Relaxed structures: Pm-3m TlBr(100) on C2/m Al2O3(100)

2 cells of TlBr(100) on 2 of Al2O3(100), with [01-1] along [001]; the film is strained by +3.9% and +0.4% in the plane and −1.1% along its normal. The learned potential PET-MAD placed the film on the substrate, for up to three pairs of terminations. DFT then relaxed up to 6 Å on each side of the interface, with the rest of the substrate held and the rest of the film rigid, and the same atoms of each slab alone.

The interface (32 Al, 10 Br, 48 O and 10 Tl atoms), relaxed in r2SCAN+rVV10:
100
Lattice="0 5.6097 0 -5.8057 0 0 0 0 56" pbc="T T F"
O -4.354 1.139 6.832
O -1.451 1.139 6.832
O -4.355 4.311 6.857
O -1.452 4.311 6.857
Al -2.902 5.534 7.091
Al 0 5.534 7.091
Al -4.354 2.719 7.67
Al -1.451 2.719 7.67
O -5.805 2.703 8.686
O -2.902 2.703 8.686
O -5.805 5.559 8.91
O -2.902 5.559 8.91
Al -4.354 5.522 9.876
Al -1.451 5.522 9.876
Al -5.805 2.798 10.567
Al -2.902 2.798 10.567
O -4.354 3.965 10.66
O -1.451 3.965 10.66
O -4.353 1.454 10.765
O -1.451 1.454 10.765
O -2.903 2.636 12.513
O 0 2.636 12.513
O -2.903 0.106 12.641
O 0 0.106 12.641
Al -4.354 1.284 12.683
Al -1.451 1.284 12.683
Al -2.903 4.162 13.451
Al 0 4.162 13.451
O -4.354 4.113 14.433
O -1.451 4.113 14.433
O -4.354 1.406 14.542
O -1.451 1.406 14.542
Al -2.903 1.357 15.524
Al 0 1.357 15.524
Al -4.354 4.235 16.292
Al -1.451 4.235 16.292
O -2.903 5.413 16.334
O 0 5.413 16.334
O -2.903 2.883 16.462
O 0 2.883 16.462
O -4.354 4.061 18.215
O -1.451 4.061 18.215
O -4.354 1.531 18.343
O -1.451 1.531 18.343
Al -2.903 2.709 18.385
Al 0 2.709 18.385
Al -4.354 5.587 19.153
Al -1.451 5.587 19.153
O -2.903 5.538 20.135
O 0 5.538 20.135
O -2.903 2.831 20.244
O 0 2.831 20.244
Al -4.354 2.782 21.226
Al -1.451 2.782 21.226
Al -2.903 0.05 21.994
Al 0 0.05 21.994
O -4.354 1.228 22.035
O -1.451 1.228 22.035
O -4.354 4.308 22.164
O -1.451 4.308 22.164
O -5.805 5.486 23.924
O -2.904 5.486 23.924
O -2.903 2.973 24.041
O 0 2.973 24.041
Al -4.354 4.142 24.109
Al -1.451 4.142 24.11
Al -5.804 1.415 24.824
Al -2.904 1.415 24.824
O -4.354 1.379 25.798
O -1.451 1.379 25.792
O -4.353 4.238 25.995
O -1.451 4.237 25.997
Al -5.802 4.218 27.003
Al -2.904 4.218 27.004
Al -4.353 1.403 27.625
Al -1.45 1.403 27.614
O -2.9 2.633 27.83
O 0 2.632 27.829
O -2.901 0.181 27.856
O 0 0.182 27.855
Tl -1.434 4.208 30.305
Br -4.328 4.205 31.643
Br -1.406 1.398 31.688
Tl -4.283 1.395 33.381
Tl -1.356 4.197 33.882
Br -1.393 1.395 35.608
Br -4.295 4.2 35.608
Tl -4.295 1.395 37.563
Tl -1.393 4.2 37.563
Br -1.393 1.395 39.517
Br -4.295 4.2 39.517
Tl -4.295 1.395 41.472
Tl -1.393 4.2 41.472
Br -1.393 1.395 43.427
Br -4.295 4.2 43.427
Tl -4.314 1.392 45.173
Tl -1.403 4.193 45.723
Br -4.3 4.206 47.443
Br -1.395 1.391 47.534
Tl -4.291 1.396 48.979

The strained slab of Pm-3m TlBr(100) alone (10 Br and 10 Tl atoms), relaxed in r2SCAN+rVV10:
20
Lattice="0 5.6097 0 -5.8057 0 0 0 0 32" pbc="T T F"
Tl -1.388 4.2 6.691
Br -4.292 4.203 8.083
Br -1.386 1.396 8.171
Tl -4.289 1.396 9.816
Tl -1.389 4.199 10.369
Br -1.384 1.397 12.093
Br -4.287 4.202 12.093
Tl -4.287 1.397 14.048
Tl -1.384 4.202 14.048
Br -1.384 1.397 16.003
Br -4.287 4.202 16.003
Tl -4.287 1.397 17.957
Tl -1.384 4.202 17.957
Br -1.384 1.397 19.912
Br -4.287 4.202 19.912
Tl -4.306 1.394 21.658
Tl -1.395 4.195 22.208
Br -4.292 4.209 23.928
Br -1.387 1.394 24.019
Tl -4.282 1.399 25.464
